Relaxed structures: Ga(010) on YVO4(100) (zircon structure)

The metal film is strained to fit the substrate, and the learned potential PET-MAD placed it. DFT then relaxed the substrate's upper half and the film's two nearest planes, with the rest of the film rigid.

The interface (84 Ga, 72 O, 18 V and 18 Y atoms), relaxed in r2SCAN+rVV10:
192
Lattice="6.2718 7.1046 0 -12.5436 7.1046 0 0 0 31.7606" pbc="T T F"
O -2.737 3.553 5.5
O -8.239 7.109 5.5
O -1.967 7.109 5.5
O 4.305 7.109 5.5
O -9.009 10.658 5.5
O -2.737 10.658 5.5
O -0.437 2.253 6.631
O -6.71 4.854 6.63
O -0.438 4.854 6.63
O -4.264 5.805 6.63
O 2.008 5.805 6.63
O -10.537 8.405 6.636
O -4.265 8.405 6.636
O 2.007 8.405 6.636
O -6.709 9.358 6.631
O -0.437 9.358 6.631
O -6.71 11.959 6.63
O -4.264 12.909 6.63
V -1.582 3.554 6.689
V -9.393 7.105 6.69
V -3.121 7.105 6.69
V 3.151 7.105 6.69
V -7.853 10.659 6.689
V -1.582 10.659 6.689
Y -4.665 3.552 6.821
Y 1.607 3.552 6.821
Y -6.311 7.105 6.82
Y -0.039 7.105 6.82
Y 6.233 7.105 6.82
Y -4.665 10.657 6.821
O -2.638 3.553 8.068
O -8.335 7.101 8.069
O -2.063 7.101 8.069
O 4.208 7.101 8.069
O -8.91 10.658 8.068
O -2.638 10.658 8.068
O -5.176 3.552 9.008
O 1.096 3.552 9.008
O -12.072 7.104 9.008
O -5.8 7.104 9.008
O 0.472 7.104 9.008
O -5.176 10.657 9.008
O -1.09 2.241 10.317
V -6.272 3.552 10.317
Y -3.136 3.552 10.317
V 0 3.552 10.317
Y 3.136 3.552 10.317
O -7.362 4.863 10.317
O -1.09 4.863 10.317
O -9.886 5.794 10.317
O -3.614 5.794 10.317
O 2.658 5.794 10.317
V -10.976 7.105 10.317
Y -7.84 7.105 10.317
V -4.704 7.105 10.317
Y -1.568 7.105 10.317
V 1.568 7.105 10.317
Y 4.704 7.105 10.317
O -9.886 8.416 10.317
O -3.614 8.416 10.317
O 2.658 8.416 10.317
O -7.362 9.346 10.317
O -1.09 9.346 10.317
V -6.272 10.657 10.317
Y -3.136 10.657 10.317
O -7.362 11.968 10.317
O -5.194 3.549 11.642
O 1.124 3.538 11.611
O -12.071 7.109 11.636
O -5.814 7.106 11.627
O 0.488 7.123 11.637
O -5.173 10.657 11.633
O -2.011 7.097 12.523
O -2.737 3.549 12.597
O -8.304 7.149 12.594
O 4.252 7.153 12.595
O -8.932 10.642 12.605
O -2.68 10.642 12.59
O -0.421 4.874 13.719
Y 0.009 0.01 13.837
O -0.449 2.259 13.819
V -1.535 3.586 13.817
Y 1.556 3.55 13.788
O -6.785 4.892 13.84
O 2.051 5.796 13.818
Y -6.236 7.128 13.82
V -3.126 7.105 13.822
Y -0.023 7.117 13.838
O -4.238 8.427 13.794
Y -4.725 10.649 13.827
O -6.778 11.987 13.827
O -4.187 12.892 13.842
Y -4.721 3.574 13.853
O -4.258 5.798 13.866
V -9.38 7.119 13.913
V 3.132 7.105 13.889
O -10.516 8.394 13.889
O 2.042 8.424 13.938
O -6.751 9.375 13.894
O -0.471 9.379 13.895
V -7.87 10.661 13.945
V -1.587 10.674 13.899
O -2.059 7.106 15.108
O 4.214 7.03 15.249
O -8.185 7.206 15.219
O -9.137 10.534 15.203
O -2.716 10.669 15.236
O -2.396 3.676 15.29
Ga -6.694 11.619 16.804
Ga 0.045 1.52 16.872
Ga -5.725 4.809 16.868
Ga 0.639 5.554 16.855
Ga -4.998 8.88 16.856
Ga 1.55 9.537 16.924
Ga -4.346 13.038 16.889
Ga -0.402 7.885 17.044
Ga -1.407 3.827 17.069
Ga -9.043 10.174 17.142
Ga 4.285 6.802 17.202
Ga -8.429 7.503 17.16
Ga -2.974 10.62 17.174
Ga -3.896 6.54 17.378
Ga -2.351 1.927 18.565
Ga 0.955 3.423 18.591
Ga -3.634 4.253 18.635
Ga 2.915 5.107 18.563
Ga -8.061 5.322 18.568
Ga -1.499 6.003 18.597
Ga 1.804 7.449 18.611
Ga -10.52 8.156 18.619
Ga -2.621 8.448 18.593
Ga -7.013 9.478 18.615
Ga -0.526 10.11 18.603
Ga -6.139 7.056 18.653
Ga -5.034 11.107 18.739
Ga -6.18 13.556 18.734
Ga -1.704 1.823 21.04
Ga 0.223 3.518 21.04
Ga -4.257 4.533 21.04
Ga 3.672 4.868 21.04
Ga -8.737 5.548 21.04
Ga -0.807 5.883 21.04
Ga 5.599 6.563 21.04
Ga -5.287 6.898 21.04
Ga 1.119 7.578 21.04
Ga -9.767 7.913 21.04
Ga -3.361 8.593 21.04
Ga -7.841 9.608 21.04
Ga 0.088 9.942 21.04
Ga -4.391 10.957 21.04
Ga 0.536 1.315 22.465
Ga -3.943 2.33 22.465
Ga 2.463 3.01 22.465
Ga -2.017 4.025 22.465
Ga -6.497 5.04 22.465
Ga 1.432 5.375 22.465
Ga -3.047 6.39 22.465
Ga 3.359 7.07 22.465
Ga -7.527 7.405 22.465
Ga -1.121 8.085 22.465
Ga -5.601 9.1 22.465
Ga -2.151 10.45 22.465
Ga -6.631 11.465 22.465
Ga -4.705 13.16 22.465
Ga -0.225 1.488 24.822
Ga -1.256 3.853 24.822
Ga -5.735 4.868 24.822
Ga 0.671 5.548 24.822
Ga -10.215 5.883 24.822
Ga -3.809 6.563 24.822
Ga 4.12 6.898 24.822
Ga -8.289 7.578 24.822
Ga -0.359 7.913 24.822
Ga -4.839 8.927 24.822
Ga 1.567 9.607 24.822
Ga -9.319 9.942 24.822
Ga -2.913 10.623 24.822
Ga -7.393 11.637 24.822
Ga -2.465 1.995 26.247
Ga 0.984 3.345 26.247
Ga -3.495 4.36 26.247
Ga 2.911 5.04 26.247
Ga -7.975 5.375 26.247
Ga -1.569 6.055 26.247
Ga -6.049 7.07 26.247
Ga 1.88 7.405 26.247
Ga -10.529 8.085 26.247
Ga -2.599 8.42 26.247
Ga -7.079 9.435 26.247
Ga -0.673 10.115 26.247
Ga -5.153 11.13 26.247
Ga -6.183 13.495 26.247

The strained film alone (84 Ga atoms), relaxed in r2SCAN+rVV10:
84
Lattice="6.2718 7.1046 0 -12.5436 7.1046 0 0 0 31.7606" pbc="T T F"
Ga -2.559 10.513 16.477
Ga -4.807 9.007 16.558
Ga 1.647 9.628 16.559
Ga -0.229 1.561 16.704
Ga -1.394 3.946 16.73
Ga -0.555 8.075 16.676
Ga -7.088 11.516 16.747
Ga -3.973 12.854 16.662
Ga -5.868 4.821 16.783
Ga -3.962 6.639 17.199
Ga 0.389 5.747 17.544
Ga 4.406 6.863 17.697
Ga -8.49 7.454 17.816
Ga -9.052 10.008 18.145
Ga -3.729 4.302 18.536
Ga -2.269 2.175 18.595
Ga 0.692 3.352 18.583
Ga -8.104 4.996 18.611
Ga 2.735 5.226 18.639
Ga 1.779 7.787 18.574
Ga -10.846 8.092 18.635
Ga -2.665 8.64 18.566
Ga -6.641 9.357 18.631
Ga -0.323 9.963 18.6
Ga -4.504 10.884 18.555
Ga -1.845 6.15 18.698
Ga -6.112 6.825 18.652
Ga -5.933 13.078 18.748
Ga -1.704 1.823 21.04
Ga 0.223 3.518 21.04
Ga -4.257 4.533 21.04
Ga 3.672 4.868 21.04
Ga -8.737 5.548 21.04
Ga -0.807 5.883 21.04
Ga 5.599 6.563 21.04
Ga -5.287 6.898 21.04
Ga 1.119 7.578 21.04
Ga -9.767 7.913 21.04
Ga -3.361 8.593 21.04
Ga -7.841 9.608 21.04
Ga 0.088 9.942 21.04
Ga -4.391 10.957 21.04
Ga 0.536 1.315 22.465
Ga -3.943 2.33 22.465
Ga 2.463 3.01 22.465
Ga -2.017 4.025 22.465
Ga -6.497 5.04 22.465
Ga 1.432 5.375 22.465
Ga -3.047 6.39 22.465
Ga 3.359 7.07 22.465
Ga -7.527 7.405 22.465
Ga -1.121 8.085 22.465
Ga -5.601 9.1 22.465
Ga -2.151 10.45 22.465
Ga -6.631 11.465 22.465
Ga -4.705 13.16 22.465
Ga -0.225 1.488 24.822
Ga -1.256 3.853 24.822
Ga -5.735 4.868 24.822
Ga 0.671 5.548 24.822
Ga -10.215 5.883 24.822
Ga -3.809 6.563 24.822
Ga 4.12 6.898 24.822
Ga -8.289 7.578 24.822
Ga -0.359 7.913 24.822
Ga -4.839 8.927 24.822
Ga 1.567 9.607 24.822
Ga -9.319 9.942 24.822
Ga -2.913 10.623 24.822
Ga -7.393 11.637 24.822
Ga -2.465 1.995 26.247
Ga 0.984 3.345 26.247
Ga -3.495 4.36 26.247
Ga 2.911 5.04 26.247
Ga -7.975 5.375 26.247
Ga -1.569 6.055 26.247
Ga -6.049 7.07 26.247
Ga 1.88 7.405 26.247
Ga -10.529 8.085 26.247
Ga -2.599 8.42 26.247
Ga -7.079 9.435 26.247
Ga -0.673 10.115 26.247
Ga -5.153 11.13 26.247
Ga -6.183 13.495 26.247

The substrate's slab alone (72 O, 18 V and 18 Y atoms), relaxed in r2SCAN+rVV10:
108
Lattice="6.2718 7.1046 0 -12.5436 7.1046 0 0 0 31.7606" pbc="T T F"
O -2.737 3.553 5.5
O -8.239 7.109 5.5
O -1.967 7.109 5.5
O 4.305 7.109 5.5
O -9.009 10.658 5.5
O -2.737 10.658 5.5
O -0.437 2.253 6.631
O -6.71 4.854 6.63
O -0.438 4.854 6.63
O -4.264 5.805 6.63
O 2.008 5.805 6.63
O -10.537 8.405 6.636
O -4.265 8.405 6.636
O 2.007 8.405 6.636
O -6.709 9.358 6.631
O -0.437 9.358 6.631
O -6.71 11.959 6.63
O -4.264 12.909 6.63
V -1.582 3.554 6.689
V -9.393 7.105 6.69
V -3.121 7.105 6.69
V 3.151 7.105 6.69
V -7.853 10.659 6.689
V -1.582 10.659 6.689
Y -4.665 3.552 6.821
Y 1.607 3.552 6.821
Y -6.311 7.105 6.82
Y -0.039 7.105 6.82
Y 6.233 7.105 6.82
Y -4.665 10.657 6.821
O -2.638 3.553 8.068
O -8.335 7.101 8.069
O -2.063 7.101 8.069
O 4.208 7.101 8.069
O -8.91 10.658 8.068
O -2.638 10.658 8.068
O -5.176 3.552 9.008
O 1.096 3.552 9.008
O -12.072 7.104 9.008
O -5.8 7.104 9.008
O 0.472 7.104 9.008
O -5.176 10.657 9.008
O -1.09 2.241 10.317
V -6.272 3.552 10.317
Y -3.136 3.552 10.317
V 0 3.552 10.317
Y 3.136 3.552 10.317
O -7.362 4.863 10.317
O -1.09 4.863 10.317
O -9.886 5.794 10.317
O -3.614 5.794 10.317
O 2.658 5.794 10.317
V -10.976 7.105 10.317
Y -7.84 7.105 10.317
V -4.704 7.105 10.317
Y -1.568 7.105 10.317
V 1.568 7.105 10.317
Y 4.704 7.105 10.317
O -9.886 8.416 10.317
O -3.614 8.416 10.317
O 2.658 8.416 10.317
O -7.362 9.346 10.317
O -1.09 9.346 10.317
V -6.272 10.657 10.317
Y -3.136 10.657 10.317
O -7.362 11.968 10.317
O -5.174 3.552 11.625
O 1.098 3.552 11.625
O -12.075 7.105 11.624
O -5.803 7.105 11.624
O 0.469 7.105 11.624
O -5.174 10.656 11.625
O -2.637 3.554 12.564
O -8.339 7.101 12.563
O -2.067 7.101 12.563
O 4.204 7.101 12.563
O -8.909 10.658 12.564
O -2.637 10.658 12.564
Y -4.667 3.552 13.813
Y 1.605 3.552 13.813
Y -6.313 7.104 13.813
Y -0.041 7.104 13.813
Y 6.231 7.104 13.813
Y -4.667 10.656 13.813
V -1.584 3.553 13.945
V -9.395 7.104 13.942
V -3.123 7.104 13.942
V 3.149 7.104 13.942
V -7.856 10.657 13.945
V -1.584 10.657 13.945
O -0.441 2.252 14.004
O -6.714 4.854 14.004
O -0.442 4.854 14.004
O -4.267 5.805 14.001
O 2.005 5.805 14.001
O -10.539 8.405 13.994
O -4.267 8.405 13.994
O 2.005 8.405 13.994
O -6.712 9.357 14.004
O -0.441 9.357 14.004
O -6.714 11.958 14.004
O -4.267 12.91 14.001
O -2.743 3.551 15.131
O -8.241 7.107 15.132
O -1.969 7.107 15.132
O 4.303 7.107 15.132
O -9.015 10.655 15.131
O -2.743 10.655 15.131

The strained film alone (84 Ga atoms), relaxed in r2SCAN+rVV10:
84
Lattice="6.2718 7.1046 0 -12.5436 7.1046 0 0 0 31.7606" pbc="T T F"
Ga -0.389 2.782 16.9
Ga -4.869 3.797 16.9
Ga 1.535 4.482 16.913
Ga -2.945 5.497 16.913
Ga 4.987 5.827 16.9
Ga -7.425 6.512 16.913
Ga 0.507 6.842 16.9
Ga -11.905 7.527 16.913
Ga -3.973 7.857 16.9
Ga 2.431 8.541 16.913
Ga -8.453 8.872 16.9
Ga -2.049 9.556 16.913
Ga -6.529 10.571 16.913
Ga -3.077 11.917 16.9
Ga -1.561 0.92 18.533
Ga 1.815 2.281 18.529
Ga -2.665 3.296 18.529
Ga -7.145 4.311 18.529
Ga -0.665 4.98 18.533
Ga -5.144 5.995 18.533
Ga 2.711 6.34 18.529
Ga -9.624 7.01 18.533
Ga -1.769 7.355 18.529
Ga -6.249 8.37 18.529
Ga 0.231 9.04 18.533
Ga -4.248 10.055 18.533
Ga -8.728 11.07 18.533
Ga -5.353 12.43 18.529
Ga -0.83 0.763 20.978
Ga 1.096 2.458 20.978
Ga -3.384 3.473 20.978
Ga -7.864 4.488 20.978
Ga 0.066 4.823 20.978
Ga -4.414 5.838 20.978
Ga 1.992 6.518 20.978
Ga -8.894 6.853 20.978
Ga -2.488 7.533 20.978
Ga -6.968 8.548 20.978
Ga 0.962 8.883 20.978
Ga -3.518 9.898 20.978
Ga -7.998 10.913 20.978
Ga -6.072 12.608 20.978
Ga -1.144 2.966 22.403
Ga -5.624 3.981 22.403
Ga 2.306 4.316 22.403
Ga -2.174 5.331 22.403
Ga 4.232 6.011 22.403
Ga -6.654 6.346 22.403
Ga -0.248 7.026 22.403
Ga -11.134 7.361 22.403
Ga -4.728 8.041 22.403
Ga 3.202 8.376 22.403
Ga -9.208 9.056 22.403
Ga -1.278 9.39 22.403
Ga -5.758 10.405 22.403
Ga -3.832 12.1 22.403
Ga -0.382 2.793 24.76
Ga -4.862 3.808 24.76
Ga 1.544 4.488 24.76
Ga -2.936 5.503 24.76
Ga 4.994 5.838 24.76
Ga -7.416 6.518 24.76
Ga 0.514 6.853 24.76
Ga -11.895 7.533 24.76
Ga -3.966 7.868 24.76
Ga 2.44 8.548 24.76
Ga -8.446 8.883 24.76
Ga -2.04 9.563 24.76
Ga -6.52 10.578 24.76
Ga -3.07 11.928 24.76
Ga -1.592 0.936 26.185
Ga 1.858 2.286 26.185
Ga -2.622 3.301 26.185
Ga -7.102 4.316 26.185
Ga -0.696 4.996 26.185
Ga -5.176 6.011 26.185
Ga 2.754 6.346 26.185
Ga -9.656 7.026 26.185
Ga -1.726 7.361 26.185
Ga -6.206 8.376 26.185
Ga 0.2 9.056 26.185
Ga -4.28 10.07 26.185
Ga -8.76 11.085 26.185
Ga -5.31 12.435 26.185
